Relaxed surfaces of Ni6B5 (Pnma)

Miller indices refer to the conventional cell with roughly a = 18.2 Å, b = 3.0 Å, c = 6.6 Å. A slab's termination, or an adsorbate's site, needn't be the most stable one. Unless it was free, the lattice is the bulk crystal's, which may come from another functional.

A (100) slab (20 B and 24 Ni atoms), relaxed in r2SCAN with the first 26 atoms held:
44
Lattice="2.9694 0 0 0 6.6075 0 0 0 31.3708" pbc="T T F"
Ni 0.742 4.47 10.534
Ni 0.742 1.918 11.116
B 2.227 3.219 11.606
B 0.742 6.523 11.806
Ni 2.227 5.221 12.297
Ni 2.227 1.167 12.879
Ni 0.742 3.315 13.195
Ni 0.742 6.097 14.077
B 2.227 4.564 14.182
B 0.742 1.561 14.352
B 2.227 0.74 14.919
B 0.742 4.299 15.124
Ni 2.227 2.808 15.29
Ni 2.227 5.56 16.08
Ni 0.742 1.048 16.422
Ni 0.742 3.8 17.212
B 2.227 2.309 17.379
B 0.742 5.868 17.583
B 2.227 5.046 18.151
B 0.742 2.044 18.32
Ni 2.227 0.511 18.426
Ni 2.227 3.293 19.308
Ni 0.742 5.441 19.624
Ni 0.742 1.386 20.206
B 2.227 0.085 20.697
B 0.742 3.389 20.896
Ni 2.227 4.252 7.187
Ni 0.742 2.161 7.46
B 2.227 0.986 8.194
Ni 0.742 6.126 8.174
B 0.742 4.014 8.427
B 2.227 4.897 9.084
B 0.742 1.248 9.231
Ni 2.227 2.786 9.405
Ni 2.227 0.03 10.223
Ni 2.227 4.674 21.484
Ni 2.227 2.193 21.85
Ni 0.742 0.015 22.154
Ni 0.742 3.634 23.275
B 2.227 4.998 23.613
B 0.742 1.639 23.744
B 2.227 2.334 23.875
B 0.742 5.559 23.99
Ni 2.227 0.327 24.177

A (100) slab (20 B and 24 Ni atoms), relaxed in r2SCAN with the first 22 atoms held:
44
Lattice="2.9694 0 0 0 6.6075 0 0 0 31.3708" pbc="T T F"
Ni 2.227 4.252 5.937
Ni 0.742 2.161 6.21
B 2.227 0.986 6.944
Ni 0.742 6.126 6.924
B 0.742 4.014 7.177
B 2.227 4.897 7.834
B 0.742 1.248 7.981
Ni 2.227 2.786 8.155
Ni 2.227 0.03 8.973
Ni 0.742 4.47 9.284
Ni 0.742 1.918 9.866
B 2.227 3.219 10.356
B 0.742 6.523 10.556
Ni 2.227 5.221 11.047
Ni 2.227 1.167 11.629
Ni 0.742 3.315 11.945
Ni 0.742 6.097 12.827
B 2.227 4.564 12.932
B 0.742 1.561 13.102
B 2.227 0.74 13.669
B 0.742 4.299 13.874
Ni 2.227 2.808 14.04
Ni 2.227 5.553 14.837
Ni 0.742 1.037 15.157
Ni 0.742 3.799 15.971
B 2.227 2.305 16.115
B 0.742 5.855 16.356
B 2.227 5.037 16.927
B 0.742 2.041 17.037
Ni 2.227 0.493 17.139
Ni 2.227 3.303 18.069
Ni 0.742 5.419 18.427
Ni 0.742 1.368 18.868
B 2.227 0.086 19.49
B 0.742 3.372 19.671
Ni 2.227 4.656 20.284
Ni 2.227 2.154 20.551
Ni 0.742 0.03 20.892
Ni 0.742 3.539 22.024
B 2.227 4.876 22.423
B 0.742 1.547 22.494
B 2.227 2.241 22.601
B 0.742 5.478 22.69
Ni 2.227 0.233 22.913

A (100) slab (20 B and 24 Ni atoms), relaxed in r2SCAN with the first 22 atoms held:
44
Lattice="2.9694 0 0 0 6.6075 0 0 0 31.3708" pbc="T T F"
Ni 2.227 0.327 5.944
B 0.742 5.559 6.131
B 2.227 2.334 6.245
B 0.742 1.639 6.377
B 2.227 4.998 6.508
Ni 0.742 3.634 6.846
Ni 0.742 0.015 7.966
Ni 2.227 2.193 8.271
Ni 2.227 4.674 8.637
B 0.742 3.389 9.224
B 2.227 0.085 9.424
Ni 0.742 1.386 9.915
Ni 0.742 5.441 10.497
Ni 2.227 3.293 10.813
Ni 2.227 0.511 11.695
B 0.742 2.044 11.801
B 2.227 5.046 11.97
B 0.742 5.868 12.537
B 2.227 2.309 12.742
Ni 0.742 3.8 12.909
Ni 0.742 1.048 13.698
Ni 2.227 5.56 14.04
Ni 2.227 2.811 14.826
B 0.742 4.302 14.997
B 2.227 0.741 15.2
B 0.742 1.563 15.766
B 2.227 4.566 15.942
Ni 0.742 6.095 16.047
Ni 0.742 3.325 16.913
Ni 2.227 1.162 17.235
Ni 2.227 5.221 17.833
B 0.742 6.531 18.324
B 2.227 3.238 18.533
Ni 0.742 1.933 18.982
Ni 0.742 4.529 19.64
Ni 2.227 0.061 19.901
Ni 2.227 2.81 20.708
B 0.742 1.279 20.885
B 2.227 4.929 21.063
B 0.742 4.04 21.716
B 2.227 1.017 21.927
Ni 0.742 6.16 21.96
Ni 0.742 2.188 22.661
Ni 2.227 4.277 22.953

A (100) slab with N added as an adsorbate (60 B, 1 N and 72 Ni atoms), relaxed in r2SCAN with the first 66 atoms held:
133
Lattice="2.9694 6.6075 0 -5.9388 6.6075 0 0 0 31.3708" pbc="T T F"
Ni -3.712 6.934 5.944
Ni -0.742 6.934 5.944
Ni 2.227 6.934 5.944
B -2.227 5.559 6.131
B 0.742 5.559 6.131
B -2.227 12.167 6.131
B -0.742 2.334 6.245
B -3.712 8.942 6.245
B -0.742 8.942 6.245
B -5.196 8.247 6.377
B -2.227 8.247 6.377
B 0.742 8.247 6.377
B -3.712 4.998 6.508
B -0.742 4.998 6.508
B 2.227 4.998 6.508
Ni -2.227 3.634 6.846
Ni 0.742 3.634 6.846
Ni -2.227 10.242 6.846
Ni -5.196 6.622 7.966
Ni -2.227 6.622 7.966
Ni 0.742 6.622 7.966
Ni -0.742 2.193 8.271
Ni -3.712 8.8 8.271
Ni -0.742 8.8 8.271
Ni -3.712 4.674 8.637
Ni -0.742 4.674 8.637
Ni -3.712 11.281 8.637
B -2.227 3.389 9.224
B 0.742 3.389 9.224
B -2.227 9.996 9.224
B -3.712 6.693 9.424
B -0.742 6.693 9.424
B 2.227 6.693 9.424
Ni -5.196 7.994 9.915
Ni -2.227 7.994 9.915
Ni 0.742 7.994 9.915
Ni -2.227 5.441 10.497
Ni 0.742 5.441 10.497
Ni -2.227 12.049 10.497
Ni -0.742 3.293 10.813
Ni -3.712 9.901 10.813
Ni -0.742 9.901 10.813
Ni -3.712 7.118 11.695
Ni -0.742 7.118 11.695
Ni 2.227 7.118 11.695
B 0.742 2.044 11.801
B -2.227 8.651 11.801
B 0.742 8.651 11.801
B -3.712 5.046 11.97
B -0.742 5.046 11.97
B 2.227 5.046 11.97
B -5.196 5.868 12.537
B -2.227 5.868 12.537
B 0.742 5.868 12.537
B -0.742 2.309 12.742
B -3.712 8.916 12.742
B -0.742 8.916 12.742
Ni -2.227 3.8 12.909
Ni 0.742 3.8 12.909
Ni -2.227 10.407 12.909
Ni -5.196 7.655 13.698
Ni -2.227 7.655 13.698
Ni 0.742 7.655 13.698
Ni -3.712 5.56 14.04
Ni -0.742 5.56 14.04
Ni 2.227 5.56 14.04
Ni -0.742 2.811 14.825
Ni -3.712 9.419 14.827
Ni -0.741 9.417 14.825
B -2.227 4.304 14.996
B 0.742 4.304 14.997
B -2.228 10.911 14.995
B -0.742 7.348 15.199
B 2.227 7.348 15.199
B -3.712 7.35 15.202
B -5.198 8.172 15.768
B -2.227 8.173 15.766
B 0.743 8.171 15.765
B -3.712 4.564 15.938
B -0.743 4.567 15.943
B -3.711 11.175 15.945
Ni -5.196 6.098 16.045
Ni -2.226 6.099 16.046
Ni 0.741 6.095 16.049
Ni -2.223 3.327 16.913
Ni 0.742 3.33 16.912
Ni -2.231 9.938 16.908
Ni -0.747 1.162 17.233
Ni -3.71 7.771 17.242
Ni -0.74 7.774 17.233
Ni -3.713 5.217 17.83
Ni -0.748 5.226 17.839
Ni 2.233 5.222 17.841
B -5.194 6.534 18.32
B -2.232 6.538 18.32
B 0.745 6.522 18.335
B -0.746 3.251 18.535
B -3.715 9.855 18.543
B -0.736 9.861 18.531
Ni 0.732 1.944 18.974
Ni 0.741 8.532 18.982
Ni -2.217 8.561 18.977
Ni 0.741 4.542 19.651
Ni -2.236 4.56 19.661
Ni -2.217 11.165 19.668
Ni -3.715 6.706 19.885
Ni -0.776 6.661 19.913
Ni 2.268 6.651 19.919
Ni -0.749 2.812 20.7
Ni -3.711 9.378 20.685
Ni -0.739 9.426 20.704
B 0.744 7.848 20.861
B -5.188 7.902 20.864
B -2.232 7.905 20.868
B -3.71 4.973 21.048
B -0.762 4.946 21.078
B -3.69 11.497 21.145
B -2.234 4.039 21.701
B 0.722 4.054 21.702
B -2.203 10.681 21.718
B -0.755 0.975 21.849
Ni 0.772 6.118 21.948
B -0.729 7.559 21.872
Ni -5.094 6.235 22.031
Ni -2.359 6.252 22.035
Ni 0.734 8.782 22.621
Ni 0.583 2.166 22.666
Ni -2.058 8.775 22.678
Ni -0.796 4.306 22.948
Ni -3.671 4.299 22.951
Ni -3.712 10.518 22.997
B -3.711 7.46 23.09
N -3.714 8.715 23.687

A (100) slab with N added as an adsorbate (60 B, 1 N and 72 Ni atoms), relaxed in r2SCAN with the first 66 atoms held:
133
Lattice="2.9694 6.6075 0 -5.9388 6.6075 0 0 0 31.3708" pbc="T T F"
Ni -3.712 4.252 5.937
Ni -0.742 4.252 5.937
Ni -3.712 10.86 5.937
Ni 0.742 2.161 6.21
Ni -2.227 8.768 6.21
Ni 0.742 8.768 6.21
B -0.742 0.986 6.944
Ni -5.196 6.126 6.924
Ni -2.227 6.126 6.924
Ni 0.742 6.126 6.924
B -3.712 7.594 6.944
B -0.742 7.594 6.944
B -2.227 4.014 7.177
B 0.742 4.014 7.177
B -2.227 10.621 7.177
B -3.712 4.897 7.834
B -0.742 4.897 7.834
B -3.712 11.504 7.834
B -5.196 7.856 7.981
B -2.227 7.856 7.981
B 0.742 7.856 7.981
Ni -0.742 2.786 8.155
Ni -3.712 9.394 8.155
Ni -0.742 9.394 8.155
Ni -3.712 6.637 8.973
Ni -0.742 6.637 8.973
Ni 2.227 6.637 8.973
Ni -2.227 4.47 9.284
Ni 0.742 4.47 9.284
Ni -2.227 11.078 9.284
Ni 0.742 1.918 9.866
Ni -2.227 8.525 9.866
Ni 0.742 8.525 9.866
B -0.742 3.219 10.356
B -3.712 9.826 10.356
B -0.742 9.826 10.356
B -5.196 6.523 10.556
B -2.227 6.523 10.556
B 0.742 6.523 10.556
Ni -3.712 5.221 11.047
Ni -0.742 5.221 11.047
Ni 2.227 5.221 11.047
Ni -0.742 1.167 11.629
Ni -3.712 7.774 11.629
Ni -0.742 7.774 11.629
Ni -2.227 3.315 11.945
Ni 0.742 3.315 11.945
Ni -2.227 9.922 11.945
Ni -5.196 6.097 12.827
Ni -2.227 6.097 12.827
Ni 0.742 6.097 12.827
B -3.712 4.564 12.932
B -0.742 4.564 12.932
B -3.712 11.171 12.932
B -5.196 8.169 13.102
B -2.227 8.169 13.102
B 0.742 8.169 13.102
B -3.712 7.347 13.669
B -0.742 7.347 13.669
B 2.227 7.347 13.669
B -2.227 4.299 13.874
B 0.742 4.299 13.874
B -2.227 10.906 13.874
Ni -0.742 2.808 14.04
Ni -3.712 9.415 14.04
Ni -0.742 9.415 14.04
Ni -3.711 5.556 14.834
Ni -0.743 5.554 14.836
Ni 2.226 5.555 14.836
Ni -5.196 7.648 15.163
Ni -2.227 7.646 15.165
Ni 0.743 7.647 15.163
Ni -2.223 3.795 15.965
Ni 0.743 3.8 15.967
Ni -2.232 10.404 15.966
B -0.734 2.305 16.119
B -3.717 8.911 16.125
B -0.746 8.911 16.115
B -5.197 5.852 16.346
B -2.229 5.857 16.345
B 0.744 5.865 16.353
B -3.713 5.031 16.917
B -0.737 5.039 16.918
B 2.222 5.039 16.922
B 0.747 8.647 17.041
B -2.235 8.651 17.047
B 0.744 2.043 17.068
Ni -3.725 7.096 17.149
Ni 2.246 7.109 17.148
Ni -0.749 7.109 17.157
Ni -0.743 9.891 18.046
Ni -0.716 3.294 18.067
Ni -3.738 9.909 18.074
Ni -2.217 5.42 18.393
Ni 0.743 5.446 18.408
Ni -2.241 12.01 18.41
Ni -5.179 7.976 18.936
Ni -2.27 7.996 18.884
Ni 0.766 7.976 18.87
B -3.72 6.655 19.463
B -0.74 6.706 19.456
B 2.241 6.682 19.518
B -2.202 3.354 19.646
B -2.251 9.988 19.661
B 0.746 3.301 19.762
Ni -3.684 4.618 20.206
Ni -0.736 4.648 20.236
Ni -3.742 11.238 20.258
Ni -0.744 8.749 20.538
Ni -0.762 2.122 20.62
Ni -3.695 8.716 20.709
Ni -2.243 6.6 20.848
Ni -5.159 6.512 20.886
Ni 0.743 6.626 20.89
Ni -2.222 3.623 22.019
Ni 0.746 3.577 21.98
Ni -2.198 10.261 21.998
B -2.199 8.21 22.121
B -3.71 5.018 22.309
B -0.716 4.962 22.329
B 0.755 8.22 22.395
B -3.658 11.609 22.402
B -0.724 2.334 22.648
B -0.741 8.918 22.565
B -2.205 5.531 22.689
B 0.772 5.525 22.689
B -2.184 12.211 22.811
Ni -0.765 6.915 22.862
Ni 2.244 6.951 22.919
B -3.594 9.097 22.862
Ni -3.559 6.913 22.998
B 0.608 1.904 23.489
N -4.081 8.496 24.064

A (100) slab with O added as an adsorbate (60 B, 72 Ni and 1 O atoms), relaxed in r2SCAN with the first 66 atoms held:
133
Lattice="2.9694 6.6075 0 -5.9388 6.6075 0 0 0 31.3708" pbc="T T F"
Ni -3.712 6.934 5.944
Ni -0.742 6.934 5.944
Ni 2.227 6.934 5.944
B -2.227 5.559 6.131
B 0.742 5.559 6.131
B -2.227 12.167 6.131
B -0.742 2.334 6.245
B -3.712 8.942 6.245
B -0.742 8.942 6.245
B -5.196 8.247 6.377
B -2.227 8.247 6.377
B 0.742 8.247 6.377
B -3.712 4.998 6.508
B -0.742 4.998 6.508
B 2.227 4.998 6.508
Ni -2.227 3.634 6.846
Ni 0.742 3.634 6.846
Ni -2.227 10.242 6.846
Ni -5.196 6.622 7.966
Ni -2.227 6.622 7.966
Ni 0.742 6.622 7.966
Ni -0.742 2.193 8.271
Ni -3.712 8.8 8.271
Ni -0.742 8.8 8.271
Ni -3.712 4.674 8.637
Ni -0.742 4.674 8.637
Ni -3.712 11.281 8.637
B -2.227 3.389 9.224
B 0.742 3.389 9.224
B -2.227 9.996 9.224
B -3.712 6.693 9.424
B -0.742 6.693 9.424
B 2.227 6.693 9.424
Ni -5.196 7.994 9.915
Ni -2.227 7.994 9.915
Ni 0.742 7.994 9.915
Ni -2.227 5.441 10.497
Ni 0.742 5.441 10.497
Ni -2.227 12.049 10.497
Ni -0.742 3.293 10.813
Ni -3.712 9.901 10.813
Ni -0.742 9.901 10.813
Ni -3.712 7.118 11.695
Ni -0.742 7.118 11.695
Ni 2.227 7.118 11.695
B 0.742 2.044 11.801
B -2.227 8.651 11.801
B 0.742 8.651 11.801
B -3.712 5.046 11.97
B -0.742 5.046 11.97
B 2.227 5.046 11.97
B -5.196 5.868 12.537
B -2.227 5.868 12.537
B 0.742 5.868 12.537
B -0.742 2.309 12.742
B -3.712 8.916 12.742
B -0.742 8.916 12.742
Ni -2.227 3.8 12.909
Ni 0.742 3.8 12.909
Ni -2.227 10.407 12.909
Ni -5.196 7.655 13.698
Ni -2.227 7.655 13.698
Ni 0.742 7.655 13.698
Ni -3.712 5.56 14.04
Ni -0.742 5.56 14.04
Ni 2.227 5.56 14.04
Ni -0.741 2.809 14.826
Ni -3.712 9.417 14.83
Ni -0.742 9.418 14.825
B -2.226 4.302 14.997
B 0.742 4.302 14.996
B -2.227 10.912 14.996
B -0.742 7.35 15.196
B 2.228 7.346 15.204
B -3.713 7.35 15.205
B -5.199 8.169 15.775
B -2.225 8.174 15.766
B 0.743 8.17 15.761
B -3.71 4.568 15.938
B -0.743 4.564 15.941
B -3.712 11.175 15.943
Ni -2.224 6.101 16.042
Ni 0.739 6.094 16.043
Ni -5.195 6.099 16.053
Ni -2.225 3.323 16.915
Ni 0.741 3.322 16.912
Ni -2.225 9.94 16.91
Ni -0.766 1.161 17.245
Ni -3.698 7.775 17.246
Ni -0.731 7.775 17.232
Ni -3.695 5.228 17.829
Ni -0.754 5.223 17.83
Ni 2.222 5.222 17.831
B -5.198 6.522 18.322
B -2.215 6.548 18.321
B 0.732 6.53 18.335
B -0.747 3.231 18.528
B -3.711 9.832 18.53
B -0.738 9.876 18.531
Ni 0.731 1.922 18.969
Ni -2.191 8.559 18.984
Ni 0.72 8.563 19.014
Ni 0.724 4.507 19.616
Ni -2.215 11.15 19.632
Ni -2.224 4.523 19.66
Ni -3.697 6.694 19.901
Ni -0.747 6.659 19.899
Ni 2.219 6.662 19.897
Ni -0.708 2.77 20.739
Ni -3.712 9.371 20.675
Ni -0.779 9.438 20.794
B -5.159 7.877 20.86
B -2.264 7.89 20.869
B 0.738 7.868 20.897
B -3.717 4.95 21.013
B -3.728 11.474 21.038
B -0.723 4.894 21.052
B -2.233 4.041 21.74
B 0.749 3.986 21.703
B -2.227 10.62 21.717
B -0.743 1.004 21.904
Ni 0.739 6.133 21.943
Ni -5.24 6.153 21.914
Ni -2.177 6.167 21.931
B -0.747 7.621 21.897
Ni 0.774 2.09 22.671
Ni -2.26 8.728 22.669
Ni 0.743 8.8 22.655
Ni -0.728 4.258 22.947
Ni -3.715 10.828 22.927
Ni -3.714 4.583 22.982
B -3.722 6.687 23.259
O -3.704 7.836 23.883

A (100) slab with O added as an adsorbate (60 B, 72 Ni and 1 O atoms), relaxed in r2SCAN with the first 66 atoms held:
133
Lattice="2.9694 6.6075 0 -5.9388 6.6075 0 0 0 31.3708" pbc="T T F"
Ni -3.712 6.934 5.944
Ni -0.742 6.934 5.944
Ni 2.227 6.934 5.944
B -2.227 5.559 6.131
B 0.742 5.559 6.131
B -2.227 12.167 6.131
B -0.742 2.334 6.245
B -3.712 8.942 6.245
B -0.742 8.942 6.245
B -5.196 8.247 6.377
B -2.227 8.247 6.377
B 0.742 8.247 6.377
B -3.712 4.998 6.508
B -0.742 4.998 6.508
B 2.227 4.998 6.508
Ni -2.227 3.634 6.846
Ni 0.742 3.634 6.846
Ni -2.227 10.242 6.846
Ni -5.196 6.622 7.966
Ni -2.227 6.622 7.966
Ni 0.742 6.622 7.966
Ni -0.742 2.193 8.271
Ni -3.712 8.8 8.271
Ni -0.742 8.8 8.271
Ni -3.712 4.674 8.637
Ni -0.742 4.674 8.637
Ni -3.712 11.281 8.637
B -2.227 3.389 9.224
B 0.742 3.389 9.224
B -2.227 9.996 9.224
B -3.712 6.693 9.424
B -0.742 6.693 9.424
B 2.227 6.693 9.424
Ni -5.196 7.994 9.915
Ni -2.227 7.994 9.915
Ni 0.742 7.994 9.915
Ni -2.227 5.441 10.497
Ni 0.742 5.441 10.497
Ni -2.227 12.049 10.497
Ni -0.742 3.293 10.813
Ni -3.712 9.901 10.813
Ni -0.742 9.901 10.813
Ni -3.712 7.118 11.695
Ni -0.742 7.118 11.695
Ni 2.227 7.118 11.695
B 0.742 2.044 11.801
B -2.227 8.651 11.801
B 0.742 8.651 11.801
B -3.712 5.046 11.97
B -0.742 5.046 11.97
B 2.227 5.046 11.97
B -5.196 5.868 12.537
B -2.227 5.868 12.537
B 0.742 5.868 12.537
B -0.742 2.309 12.742
B -3.712 8.916 12.742
B -0.742 8.916 12.742
Ni -2.227 3.8 12.909
Ni 0.742 3.8 12.909
Ni -2.227 10.407 12.909
Ni -5.196 7.655 13.698
Ni -2.227 7.655 13.698
Ni 0.742 7.655 13.698
Ni -3.712 5.56 14.04
Ni -0.742 5.56 14.04
Ni 2.227 5.56 14.04
Ni -0.743 2.81 14.828
Ni -3.712 9.418 14.824
Ni -0.741 9.417 14.824
B -2.227 4.303 14.996
B 0.742 4.305 14.997
B -2.227 10.911 14.995
B -3.711 7.349 15.194
B -0.741 7.346 15.204
B 2.225 7.352 15.206
B -5.196 8.177 15.765
B -2.225 8.171 15.759
B 0.739 8.171 15.777
B -3.714 4.564 15.942
B -0.743 4.566 15.944
B -3.709 11.176 15.939
Ni -5.193 6.104 16.036
Ni -2.23 6.093 16.046
Ni 0.743 6.101 16.053
Ni -2.231 3.324 16.91
Ni 0.749 3.335 16.911
Ni -2.228 9.932 16.909
Ni -0.728 1.17 17.249
Ni -3.699 7.775 17.224
Ni -0.771 7.767 17.246
Ni -3.732 5.22 17.831
Ni -0.744 5.215 17.835
Ni 2.249 5.237 17.826
B -5.182 6.55 18.323
B -2.242 6.53 18.326
B 0.74 6.523 18.325
B -0.735 3.222 18.531
B -0.758 9.843 18.533
B -3.705 9.892 18.542
Ni 0.792 1.952 18.977
Ni 0.725 8.538 18.965
Ni -2.262 8.575 19.013
Ni -2.25 4.506 19.618
Ni 0.776 4.551 19.638
Ni -2.24 11.126 19.676
Ni -3.701 6.66 19.89
Ni -0.772 6.677 19.866
Ni 2.242 6.695 19.897
Ni -0.724 2.771 20.651
Ni -0.722 9.383 20.736
B 0.772 7.874 20.841
Ni -3.764 9.432 20.813
B -5.219 7.867 20.855
B -2.244 7.87 20.908
B -0.745 4.882 21.043
B -3.702 4.901 21.078
B 2.222 4.967 21.064
B -2.199 3.971 21.662
B 0.751 4.022 21.741
B -2.249 10.651 21.772
Ni -5.123 6.15 21.915
Ni -2.211 6.113 21.937
Ni 0.654 6.145 21.881
B -3.733 7.624 21.923
B -0.734 7.626 21.91
Ni 0.55 1.991 22.659
Ni 0.882 8.61 22.654
Ni -2.219 8.796 22.663
Ni -3.633 4.186 22.94
Ni -0.771 4.159 22.934
Ni -3.725 11.203 23.033
B 2.206 7.221 23.482
O 2.181 6.172 24.225

A (100) slab (60 B and 72 Ni atoms), relaxed in r2SCAN with the first 66 atoms held:
132
Lattice="2.9694 6.6075 0 -5.9388 6.6075 0 0 0 31.3708" pbc="T T F"
Ni -3.712 6.934 5.944
Ni -0.742 6.934 5.944
Ni 2.227 6.934 5.944
B -2.227 5.559 6.131
B 0.742 5.559 6.131
B -2.227 12.167 6.131
B -0.742 2.334 6.245
B -3.712 8.942 6.245
B -0.742 8.942 6.245
B -5.196 8.247 6.377
B -2.227 8.247 6.377
B 0.742 8.247 6.377
B -3.712 4.998 6.508
B -0.742 4.998 6.508
B 2.227 4.998 6.508
Ni -2.227 3.634 6.846
Ni 0.742 3.634 6.846
Ni -2.227 10.242 6.846
Ni -5.196 6.622 7.966
Ni -2.227 6.622 7.966
Ni 0.742 6.622 7.966
Ni -0.742 2.193 8.271
Ni -3.712 8.8 8.271
Ni -0.742 8.8 8.271
Ni -3.712 4.674 8.637
Ni -0.742 4.674 8.637
Ni -3.712 11.281 8.637
B -2.227 3.389 9.224
B 0.742 3.389 9.224
B -2.227 9.996 9.224
B -3.712 6.693 9.424
B -0.742 6.693 9.424
B 2.227 6.693 9.424
Ni -5.196 7.994 9.915
Ni -2.227 7.994 9.915
Ni 0.742 7.994 9.915
Ni -2.227 5.441 10.497
Ni 0.742 5.441 10.497
Ni -2.227 12.049 10.497
Ni -0.742 3.293 10.813
Ni -3.712 9.901 10.813
Ni -0.742 9.901 10.813
Ni -3.712 7.118 11.695
Ni -0.742 7.118 11.695
Ni 2.227 7.118 11.695
B 0.742 2.044 11.801
B -2.227 8.651 11.801
B 0.742 8.651 11.801
B -3.712 5.046 11.97
B -0.742 5.046 11.97
B 2.227 5.046 11.97
B -5.196 5.868 12.537
B -2.227 5.868 12.537
B 0.742 5.868 12.537
B -0.742 2.309 12.742
B -3.712 8.916 12.742
B -0.742 8.916 12.742
Ni -2.227 3.8 12.909
Ni 0.742 3.8 12.909
Ni -2.227 10.407 12.909
Ni -5.196 7.655 13.698
Ni -2.227 7.655 13.698
Ni 0.742 7.655 13.698
Ni -3.712 5.56 14.04
Ni -0.742 5.56 14.04
Ni 2.227 5.56 14.04
Ni -0.742 2.811 14.826
Ni -3.711 9.418 14.826
Ni -0.742 9.418 14.826
B -2.227 4.302 14.997
B 0.743 4.302 14.997
B -2.227 10.91 14.997
B -3.712 7.348 15.2
B -0.742 7.348 15.2
B 2.227 7.348 15.2
B -5.196 8.171 15.766
B -2.227 8.171 15.766
B 0.742 8.171 15.766
B -3.711 4.566 15.943
B -0.742 4.566 15.943
B -3.711 11.173 15.943
Ni -5.196 6.096 16.047
Ni -2.227 6.096 16.047
Ni 0.743 6.096 16.047
Ni -2.226 3.325 16.914
Ni 0.743 3.325 16.914
Ni -2.227 9.933 16.914
Ni -0.743 1.162 17.235
Ni -3.712 7.769 17.235
Ni -0.742 7.77 17.235
Ni -3.712 5.222 17.833
Ni -0.742 5.222 17.833
Ni 2.227 5.222 17.833
B -5.196 6.53 18.327
B -2.227 6.53 18.327
B 0.742 6.53 18.327
B -0.742 3.238 18.535
B -3.712 9.846 18.535
B -0.742 9.846 18.535
Ni 0.742 1.932 18.983
Ni -2.227 8.54 18.983
Ni 0.743 8.54 18.983
Ni -2.228 4.529 19.64
Ni 0.742 4.529 19.64
Ni -2.227 11.137 19.64
Ni -3.71 6.668 19.903
Ni -0.742 6.668 19.903
Ni 2.229 6.668 19.903
Ni -0.743 2.81 20.708
Ni -3.712 9.417 20.708
Ni -0.742 9.417 20.709
B -5.196 7.888 20.887
B -2.226 7.888 20.887
B 0.743 7.887 20.887
B -3.711 4.928 21.062
B -0.742 4.928 21.063
B -3.711 11.535 21.063
B -2.228 4.04 21.716
B 0.742 4.04 21.716
B -2.227 10.648 21.715
B -0.743 1.016 21.929
B -3.712 7.624 21.93
B -0.742 7.623 21.928
Ni -5.195 6.161 21.962
Ni -2.226 6.161 21.962
Ni 0.743 6.16 21.961
Ni 0.741 2.186 22.663
Ni -2.227 8.793 22.663
Ni 0.742 8.794 22.663
Ni -3.712 4.277 22.952
Ni -0.743 4.277 22.952
Ni -3.712 10.885 22.953
